Relaxed surfaces of Hf2CoGe2 (C2/m)

Miller indices refer to the conventional cell with roughly a = 9.8 Å, b = 3.9 Å, c = 9.6 Å, beta = 116.8°. A slab's termination, or an adsorbate's site, needn't be the most stable one. Unless it was free, the lattice is the bulk crystal's, which may come from another functional.

A (010) slab (8 Co, 16 Ge and 16 Hf atoms), relaxed in r2SCAN:
40
Lattice="9.6354 0 0 4.4285 8.6578 0 0 0 20.8607" pbc="T T F"
Ge 1.998 2.889 7.195
Ge 12.066 5.768 7.195
Ge 5.792 4.183 7.374
Ge 8.272 4.475 7.374
Co 9.274 2.312 7.534
Co 4.79 6.345 7.534
Hf 1.576 0.037 7.623
Hf 12.488 8.62 7.623
Hf 4.486 1.641 7.783
Hf 9.578 7.017 7.783
Hf 10.219 4.308 9.341
Hf 3.845 4.35 9.341
Co 2.566 1.941 9.367
Hf 7.297 2.717 9.418
Hf 6.767 5.941 9.418
Co 11.498 6.717 9.367
Ge 6.142 0.27 9.543
Ge 9.757 1.345 9.514
Ge 4.307 7.313 9.514
Ge 7.922 8.388 9.543
Ge 2.093 2.984 11.346
Ge 5.708 4.059 11.317
Ge 8.356 4.599 11.317
Ge 11.971 5.674 11.346
Hf 4.553 1.612 11.443
Hf 9.511 7.046 11.443
Hf 1.631 0.021 11.519
Co 9.283 2.388 11.493
Co 4.78 6.27 11.493
Hf 12.433 8.637 11.519
Hf 7.363 2.688 13.078
Hf 6.701 5.97 13.078
Hf 10.274 4.292 13.238
Hf 3.79 4.366 13.238
Co 2.576 2.016 13.327
Co 11.488 6.641 13.327
Ge 6.058 0.146 13.487
Ge 8.006 8.512 13.487
Ge 9.851 1.44 13.666
Ge 4.212 7.218 13.666

A (010) slab with O added as an adsorbate (8 Co, 16 Ge, 16 Hf and 1 O atoms), relaxed in r2SCAN with the first 20 atoms held:
41
Lattice="9.6354 0 0 4.4285 8.6578 0 0 0 20.8607" pbc="T T F"
Ge 1.998 2.889 5.945
Ge 12.066 5.768 5.945
Ge 5.792 4.183 6.124
Ge 8.272 4.475 6.124
Co 9.274 2.312 6.284
Co 4.79 6.345 6.284
Hf 1.576 0.037 6.373
Hf 12.488 8.62 6.373
Hf 4.486 1.641 6.533
Hf 9.578 7.017 6.533
Co 2.566 1.941 8.117
Hf 10.219 4.308 8.091
Hf 3.845 4.35 8.091
Co 11.498 6.717 8.117
Hf 7.297 2.717 8.168
Hf 6.767 5.941 8.168
Ge 6.142 0.27 8.293
Ge 9.757 1.345 8.264
Ge 4.307 7.313 8.264
Ge 7.922 8.388 8.293
Ge 8.349 4.564 9.941
Ge 2.054 2.994 10.13
Ge 11.945 5.666 10.09
Hf 4.527 1.611 10.216
Ge 5.713 4.072 10.175
Co 4.76 6.239 10.214
Hf 9.484 7.036 10.184
Co 9.279 2.374 10.278
Hf 6.074 8.624 10.254
Hf 12.445 8.599 10.267
Hf 7.422 2.706 11.915
Hf 3.704 4.444 12.004
Hf 6.961 5.87 11.953
Co 2.529 1.992 12.067
Hf 10.072 4.396 12.053
Co 11.476 6.609 12.088
Ge 6.049 0.147 12.199
Ge 7.998 8.514 12.284
Ge 9.86 1.311 12.391
Ge 4.309 7.197 12.383
O 8.101 4.408 12.918
